Relaxed structures: amorphous C56B35N9 at 2.720 g/cm³

A learned potential made each cell by melting and quenching, and DFT then relaxed it at 0 K.

A cell of the glass, at a fixed density (35 B, 56 C and 9 N atoms), relaxed in r2SCAN+rVV10:
100
Lattice="8.9569 0 0 0 8.9569 0 0 0 8.9569" pbc="T T T"
C 4.649 1.454 0.096
B 1.44 3.118 0.374
B 7.484 4.723 0.55
B 7.978 1.726 0.561
C 2.982 3.421 0.848
C 6.343 3.736 0.803
B 2.57 4.932 0.752
C 7.837 0.145 0.931
C 1.921 8.554 0.909
C 6.492 8.399 0.998
C 0.408 2.189 1.175
C 5.208 6.382 1.195
B 8.754 6.424 1.281
B 1.491 1.038 1.379
B 5.384 1.551 1.391
C 6.631 2.454 1.509
B 5.519 4.871 1.609
N 8.412 5.098 1.582
C 6.16 7.352 1.826
C 2.401 5.791 2.041
B 1.941 7.451 2.121
B 8.462 8.65 2.249
B 2.769 2.965 2.303
N 0.279 7.361 2.333
B 4.039 5.978 2.378
N 4.648 1.17 2.494
N 2.189 1.609 2.514
C 7.456 2.277 2.647
C 8.901 2.745 2.584
B 8.351 4.244 2.74
B 3.362 0.938 2.948
N 4.919 4.773 2.909
C 2.002 5.051 3.313
C 6.385 7.11 3.326
C 3.944 7.126 3.382
B 0.952 1.99 3.569
C 2.701 7.892 3.564
C 8.027 0.151 3.737
B 5.411 1.207 3.736
C 6.996 1.384 3.732
C 2.635 3.718 3.669
B 6.195 5.507 3.716
B 8.953 6.775 3.662
N 7.411 4.547 3.762
C 5.09 7.713 3.888
B 4.308 3.906 4.025
C 0.314 0.718 4.243
C 1.066 5.753 4.227
C 7.643 7.598 4.155
C 3.237 0.214 4.266
N 5.062 2.6 4.504
C 4.729 8.903 4.581
C 1.877 2.655 4.683
B 2.165 6.937 4.654
C 6.55 2.432 5.019
B 7.511 3.706 4.971
C 5.582 5.536 5.146
C 2.438 1.136 5.267
C 1.004 0.428 5.408
C 4.537 4.71 5.372
B 0.705 5.121 5.62
C 7.258 7.46 5.575
B 1.098 3.201 5.93
B 5.027 0.531 5.969
B 4.659 2.293 5.956
C 8.658 3.986 5.96
N 2.455 6.975 6.035
B 6.349 6.333 6.129
C 6.063 1.704 6.273
C 3.444 1.349 6.388
C 7.815 8.323 6.452
C 0.237 8.85 6.463
B 1.743 5.85 6.636
C 4.203 4.281 6.743
B 3.433 7.637 6.929
C 3.972 0.114 7.089
B 3.319 2.789 7.317
B 7.046 1.351 7.369
C 1.677 2.824 7.428
B 8.555 3.716 7.518
C 6.429 5.574 7.467
C 5.42 4.484 7.64
B 3.334 5.366 7.566
C 7.158 8.705 7.71
B 0.577 1.66 7.819
N 3.985 6.65 7.789
C 0.6 0.062 7.901
C 8.086 2.261 7.934
C 0.994 4.069 8.214
C 1.836 5.315 8.189
C 4.741 0.35 8.302
C 7.476 5.718 8.376
B 1.065 6.668 8.38
C 1.595 8.134 8.611
C 5.865 8.296 8.555
C 8.289 8.408 8.621
C 5.315 3.672 8.72
C 8.498 6.823 8.72
B 5.054 6.931 8.699
C 4.037 2.787 8.762

A cell of the glass, at a fixed density (35 B, 56 C and 9 N atoms), relaxed in r2SCAN+rVV10:
100
Lattice="8.9569 0 0 0 8.9569 0 0 0 8.9569" pbc="T T T"
C 7.174 4.84 0.022
C 1.431 1.233 0.179
N 5.694 2.691 0.24
B 4.129 4.976 0.247
C 8.766 7.318 0.227
C 5.828 7.102 0.276
B 5.744 1.201 0.362
C 8.172 2.509 0.473
C 2.062 8.866 0.521
B 5.99 5.579 0.601
B 4.331 7.532 0.638
C 1.294 7.711 0.63
C 3.54 8.875 0.75
C 1.97 6.394 0.911
C 3.446 6.352 0.976
C 4.367 0.998 1.095
C 0.282 3.164 1.165
C 1.449 2.281 1.333
B 2.836 3.148 1.394
C 7.772 5.251 1.384
N 5.125 4.757 1.464
B 7.948 6.78 1.488
B 5.391 3.184 1.672
B 0.167 4.537 1.755
B 7.836 2.004 1.957
C 4.062 2.262 1.961
C 1.433 5.49 2.096
B 4.166 5.643 2.142
C 2.251 4.331 2.344
N 8.807 0.965 2.508
C 1.176 1.387 2.506
C 6.696 2.897 2.598
N 7.58 7.611 2.591
B 7.476 4.342 2.666
B 8.668 8.544 2.891
C 2.212 0.821 3.239
B 3.653 1.406 3.172
B 1.337 6.265 3.497
B 3.026 4.198 3.576
C 3.981 5.5 3.636
C 0.775 7.831 3.74
C 6.796 5.458 3.787
N 4.7 0.662 3.944
C 7.216 6.952 3.852
C 2.055 8.539 3.892
C 6.245 2.568 4.104
C 7.95 4.639 4.236
C 3.242 7.762 4.198
C 4.557 8.253 4.221
C 5.919 1.163 4.283
C 5.357 5.048 4.296
C 2.857 6.318 4.321
B 5.042 3.486 4.467
C 0.181 5.545 4.543
B 7.666 3.092 4.559
C 3.484 3.214 4.601
C 8.651 7.013 4.695
B 6.078 7.795 4.758
N 6.733 0.311 4.9
N 8.643 2.082 4.966
B 8.045 0.837 5.394
C 2.566 2.524 5.363
B 0.946 2.721 5.406
C 1.054 5.109 5.588
C 5.478 5.539 5.668
C 2.373 5.764 5.699
C 5.944 6.818 6.024
C 8.562 7.428 6.171
C 0.527 3.967 6.282
B 3.275 1.59 6.368
N 2.555 0.303 6.484
C 8.696 8.938 6.55
B 5.581 3.134 6.739
C 5.081 4.65 6.696
C 3.178 8.073 6.744
B 1.184 0.597 6.805
B 7.294 6.618 6.814
B 8.027 4.163 6.854
C 2.349 6.887 6.879
C 4.653 1.875 6.991
B 0.803 6.867 7.021
N 6.993 3.184 7.077
B 3.03 5.444 7.133
C 4.502 8.141 7.128
B 5.274 0.484 7.34
B 1.353 3.298 7.423
B 5.234 6.897 7.652
C 7.967 0.54 7.785
C 1.217 1.813 7.779
C 4.626 5.459 7.768
C 7.848 5.481 7.77
C 2.273 4.287 8.066
C 6.601 0.367 8.222
C 0.159 6.113 8.236
B 4.405 2.713 8.391
B 8.843 1.411 8.629
B 6.997 3.296 8.704
B 1.426 5.432 8.732
B 7.085 7.91 8.83
C 3.311 3.665 8.929

A cell of the glass, at a fixed density (35 B, 56 C and 9 N atoms), relaxed in r2SCAN+rVV10:
100
Lattice="8.9569 0 0 0 8.9569 0 0 0 8.9569" pbc="T T T"
C 7.522 4.959 0.197
B 4.31 2.411 0.311
B 4.084 8.764 0.345
N 7.287 2.279 0.427
B 1.956 1.266 0.456
C 8.87 5.315 0.536
N 7.319 8.37 0.613
B 5.084 5.059 0.717
N 2.532 8.804 0.674
B 8.522 0.201 0.892
C 5.077 1.071 0.872
B 0.201 3.66 0.923
C 6.516 5.067 1.202
C 2.721 5.829 1.31
C 4.205 6.162 1.372
C 1.632 3.499 1.535
B 1.582 8.114 1.53
B 7.804 2.855 1.63
C 2.673 4.417 1.81
B 6.344 8.099 1.886
C 0.248 5.833 1.951
C 4.725 7.295 1.974
C 2.009 2.207 2.075
C 1.599 6.66 2.065
C 0.345 8.934 2.2
C 5.73 0.715 2.314
B 0.633 4.402 2.457
C 6.785 5.334 2.544
C 3.67 3.753 2.647
B 1.428 0.933 2.703
C 3.254 2.424 2.769
N 7.684 2.442 2.983
C 8.016 6.087 2.972
C 7.2 7.56 3.19
C 4.108 7.909 3.196
B 6.739 1.439 3.282
C 4.749 0.304 3.429
B 8.508 8.376 3.394
C 4.64 4.217 3.645
C 5.844 4.92 3.614
B 1.78 7.008 3.622
C 3.645 1.419 3.794
C 2.316 0.583 3.926
N 0.372 4.092 3.88
B 8.587 2.838 3.967
C 2.782 8.092 4.057
B 4.863 6.854 4.26
B 8.703 5.535 4.367
C 6.276 7.538 4.468
N 1.163 6.221 4.74
C 5.622 8.942 4.739
C 6.574 1.109 4.815
B 1.329 3.419 4.821
C 0.022 8.727 4.826
B 1.18 0.806 5.141
B 4.155 2.171 5.099
C 4.249 3.743 5.057
B 6.335 4.959 5.072
B 2.497 5.549 5.076
N 0.397 2.278 5.152
C 2.678 3.998 5.321
N 7.611 5.5 5.429
C 3.788 6.418 5.373
C 3.293 7.889 5.55
B 7.121 7.143 5.747
B 4.49 0.001 5.81
C 8.39 8.078 5.901
C 6.868 1.858 5.978
C 5.219 4.492 6.103
B 0.949 6.991 6.145
B 8.249 2.493 6.228
C 4.417 1.452 6.468
C 4.393 5.718 6.629
C 2.166 7.936 6.608
C 1.767 0.543 6.681
B 2.202 4.125 6.807
B 7.675 5.703 6.969
C 5.806 2.047 7.124
C 0.293 5.924 7.125
B 3.043 1.374 7.18
C 8.464 8.683 7.21
C 0.757 4.434 7.304
C 6.626 7.004 7.325
C 5.772 3.711 7.381
C 0.547 0.56 7.541
C 8.514 3.447 7.466
B 5.135 6.92 7.476
C 7.256 4.353 7.788
B 3.435 5.111 7.776
B 2.782 7.422 8.039
B 3.214 3.503 8.123
N 4.224 7.829 8.188
B 7.369 8.053 8.168
C 0.905 5.53 8.406
C 2.967 2.107 8.573
C 4.712 3.97 8.581
C 2.363 5.968 8.709
B 6.152 1.615 8.75
C 8.639 2.551 8.801
C 0.447 1.207 8.867

A cell of the glass, at a fixed density (35 B, 56 C and 9 N atoms), relaxed in r2SCAN+rVV10:
100
Lattice="8.9569 0 0 0 8.9569 0 0 0 8.9569" pbc="T T T"
B 3.05 3.072 0.131
C 3.782 4.387 0.315
B 8.656 6.783 0.444
C 6.896 0.351 0.54
B 8.287 4.306 0.579
B 6.552 6.647 0.571
C 3.471 1.693 0.65
C 1.375 2.788 0.699
C 1.095 8.772 0.656
C 5.175 4.2 0.889
C 1.036 7.3 0.902
C 3.008 5.438 1.031
N 7.718 5.714 1.087
C 6.796 8.048 1.199
C 0.826 4.045 1.437
B 4.033 7.747 1.43
B 7.612 1.359 1.529
C 7.449 2.93 1.493
B 5.888 3.045 1.521
B 4.454 1.187 1.711
C 2.2 1.894 1.656
C 1.879 5.032 1.737
B 1.581 0.489 1.899
C 3.875 6.302 2.007
B 5.059 5.163 2.236
N 4.296 8.862 2.283
B 1.258 7.217 2.39
B 7.296 5.193 2.462
N 5.123 2.168 2.553
C 7.024 8.197 2.574
C 7.766 3.689 2.828
C 7.766 0.538 2.936
C 0.349 3.818 2.886
C 2.475 2.529 2.99
C 1.712 5.858 2.952
B 3.931 2.924 3.194
C 6.219 5.874 3.244
C 1.308 8.551 3.163
C 4.392 4.262 3.497
C 3.198 6.341 3.494
C 6.644 7.224 3.494
C 1.357 2.992 3.707
C 0.77 5.03 3.717
B 4.272 8.748 3.687
B 5.657 1.57 3.831
C 8.945 8.878 3.816
C 7.186 1.526 3.979
C 7.303 3.008 4.056
B 5.412 5.163 4.395
C 3.822 5.286 4.353
C 3.46 7.649 4.351
B 2.259 8.632 4.38
N 4.779 0.795 4.609
B 1.681 4.216 4.864
C 6.798 7.36 4.897
C 0.318 0.808 5.024
B 8.438 7.732 5.026
B 0.196 5.271 5.075
B 0.896 2.686 5.276
C 1.753 0.71 5.391
B 7.752 1.278 5.443
C 6.921 3.463 5.421
C 2.996 4.726 5.498
N 0.223 6.572 5.651
C 6.071 4.648 5.785
C 3.761 7.88 5.815
B 6.942 8.575 5.798
N 0.477 4.033 5.867
B 6.273 6.259 5.931
B 4.507 0.355 6.005
C 2.008 1.915 6.012
C 8.454 0.015 6.111
C 7.12 2.35 6.267
C 3.713 3.763 6.35
B 2.472 5.811 6.563
C 3.101 2.46 6.813
C 5.066 3.96 6.804
C 3.117 7.14 6.774
B 0.323 6.503 7.087
C 6.226 8.476 7.149
C 4.216 1.458 7.173
C 5.914 7.048 7.245
B 5.42 2.506 7.337
B 0.737 4.213 7.419
N 1.416 5.611 7.603
B 8.675 8.658 7.622
C 6.829 1.996 7.706
B 1.664 2.897 7.924
N 8.478 7.231 7.996
C 6.685 0.519 8.11
N 8.343 4.151 8.101
C 3.093 7.31 8.168
B 8.105 2.74 8.294
B 5.05 4.834 8.376
C 5.632 6.275 8.367
B 3.842 0.67 8.494
C 0.528 0.534 8.629
C 0.529 1.992 8.596
B 2.047 6.365 8.9
C 3.838 8.165 8.93

A cell of the glass, at a fixed density (35 B, 56 C and 9 N atoms), relaxed in r2SCAN+rVV10:
100
Lattice="8.9569 0 0 0 8.9569 0 0 0 8.9569" pbc="T T T"
B 1.101 4.766 0.193
C 3.706 1 0.293
C 6.59 2.663 0.25
C 4.264 3.539 0.271
C 6.115 5.076 0.476
C 6.849 0.008 0.649
C 2.696 6.651 0.589
C 1.802 3.425 0.655
B 8.215 2.212 0.754
C 5.674 3.676 0.901
N 8.837 4.81 0.858
C 6.773 1.465 1.047
C 1.618 7.633 1.202
B 7.52 5.25 1.283
B 0.379 3.48 1.436
B 3.159 3.939 1.365
B 5.566 6.104 1.489
C 3.017 0.902 1.593
C 3.078 5.63 1.683
C 1.904 0.056 1.78
B 6.492 8.064 1.864
N 6.864 6.674 2.036
C 4.296 6.229 2.322
C 1.109 6.792 2.383
C 0.766 0.524 2.511
B 0.021 1.907 2.477
C 6.374 1.886 2.476
B 5.931 3.479 2.488
N 7.255 4.493 2.707
C 2.002 5.821 2.658
B 5.107 1.045 2.782
N 5.411 8.531 2.837
C 3.563 1.557 2.876
C 3.41 3.129 2.972
N 0.612 3.291 2.959
B 4.242 7.605 3.011
C 8.807 8.585 3.113
C 7.624 1.633 3.346
C 0.111 7.233 3.285
B 1.997 3.645 3.437
B 7.074 5.868 3.43
B 8.196 3.693 3.48
C 4.673 3.86 3.6
B 4.753 5.422 3.556
C 7.72 0.208 3.876
C 2.066 5.123 3.894
N 3.341 8.093 4.004
B 3.312 0.598 4.177
N 8.255 6.526 4.172
B 6.178 8.707 4.297
C 7.586 2.668 4.461
C 5.855 6.02 4.491
B 6.116 2.506 4.917
C 2.308 5.784 5.043
B 2.593 7.372 5.041
C 5.148 3.661 5.169
N 6.033 7.374 5.152
C 5.841 1.021 5.303
B 7.703 7.311 5.39
C 8.337 8.801 5.463
C 0.818 0.297 5.636
C 0.986 1.673 5.566
B 8.643 2.457 5.63
B 5.878 4.941 5.554
C 3.196 0.884 5.764
B 7.373 0.983 5.912
C 2.325 2.086 5.874
C 2.151 8.573 6.027
N 2.775 3.29 6.149
B 2.144 4.732 6.287
C 4.74 0.972 6.391
C 8.552 3.753 6.433
B 5.1 7.422 6.385
B 4.257 3.429 6.523
C 0.531 4.75 6.597
C 6.57 5.286 6.939
C 7.622 6.417 7.006
B 7.139 3.859 7.051
C 0.05 5.996 7.097
B 7.822 1.956 7.235
C 4.965 8.712 7.198
C 4.908 2.181 7.332
B 1.438 8.247 7.407
C 2.999 5.351 7.476
B 4.124 6.432 7.456
C 6.46 2.548 7.721
C 0.998 6.75 7.824
C 4.307 4.46 7.899
C 7.229 7.44 7.947
C 5.624 5.176 8.049
B 0.21 0.295 8.133
C 8.946 1.778 8.336
B 6.017 8.319 8.306
C 1.993 5.831 8.492
B 4.045 8.656 8.49
C 4.189 2.147 8.663
B 1.191 2.537 8.715
C 8.002 8.313 8.749
C 3.785 7.241 8.757
B 0.594 7.774 8.937

A cell of the glass, at a fixed density (35 B, 56 C and 9 N atoms), relaxed in r2SCAN+rVV10:
100
Lattice="8.9569 0 0 0 8.9569 0 0 0 8.9569" pbc="T T T"
C 0.589 6.603 0.205
B 6.131 7.706 0.16
C 5.473 0.186 0.255
C 1.735 0.82 0.422
C 4.109 0.09 0.499
B 4.237 5.957 0.529
C 1.963 6.89 0.537
C 3.026 4.981 0.623
B 0.425 2.808 0.689
C 3.168 2.404 0.775
C 8.061 2 0.968
B 6.755 3.058 1.118
C 8.932 5.822 1.199
C 1.711 2.156 1.308
C 6.345 6.817 1.45
B 7.362 5.57 1.459
C 4.753 6.804 1.716
C 3.848 8.146 1.661
B 1.473 8.824 1.672
B 5.685 0.725 1.943
N 5.618 2.322 1.948
C 2.411 7.565 1.866
B 4.001 2.526 2.132
N 7.281 4.247 2.124
C 0.769 4.992 2.087
B 2.377 4.968 2.085
N 6.963 0.169 2.255
B 7.166 7.769 2.348
B 8.05 1.141 2.355
N 0.47 0.368 2.58
N 3.304 3.877 2.842
C 4.455 8.947 2.842
B 1.339 1.699 2.916
B 8.817 4.123 2.982
C 2.686 6.432 2.955
C 4.287 6.415 3.101
N 8.214 7.314 3.224
C 3.871 1.318 3.362
B 6.118 2.46 3.383
B 6.89 4.227 3.544
C 0.255 2.704 3.647
B 0.166 8.32 3.59
C 7.795 1.994 3.743
B 4.329 4.859 3.69
C 4.588 7.747 3.955
C 2.508 1.279 4.071
C 5.002 1.779 4.218
B 2.906 3.75 4.241
C 5.526 3.939 4.165
B 7.762 6.339 4.198
C 8.101 4.888 4.322
C 2.301 6.22 4.405
C 2.236 0.018 4.896
B 1.007 2.97 4.972
C 3.101 5.092 4.958
C 5.689 7.691 4.97
B 3.341 7.89 4.981
C 0.846 8.284 4.953
B 7.237 1.6 5.146
C 2.545 2.435 5.086
C 6.743 6.806 5.222
C 1.306 6.827 5.257
B 5.481 1.471 5.629
B 6.432 8.865 5.589
B 5.661 3.646 5.654
B 8.437 4.614 5.813
C 6.615 2.574 6.149
N 0.519 3.667 6.06
C 0.101 8.796 6.19
C 3.409 4.916 6.441
C 7.708 0.051 6.498
C 2.967 2.38 6.505
N 3.497 7.591 6.477
C 1.319 6.477 6.598
B 2.549 8.916 6.593
C 4.832 4.386 6.662
B 6.926 6.42 6.73
B 4.927 7.977 6.743
C 4.953 0.667 6.915
C 8.02 5.43 7.1
B 2.846 6.263 7.103
C 1.062 0.064 7.185
C 3.428 1.123 7.239
C 2.754 3.613 7.259
B 1.15 3.658 7.338
B 0.24 6.37 7.64
B 6.454 2.434 7.666
C 5.867 7.017 7.722
C 7.365 0.625 7.778
C 5.505 4.575 7.852
C 5.918 1 8.044
B 7.956 4.277 8.134
C 0.682 0.633 8.399
C 5.23 5.873 8.358
N 0.295 3.662 8.47
C 6.547 3.714 8.54
C 8.3 1.041 8.722
C 2.941 6.348 8.657
C 3.169 1.036 8.84
B 3.068 3.668 8.807
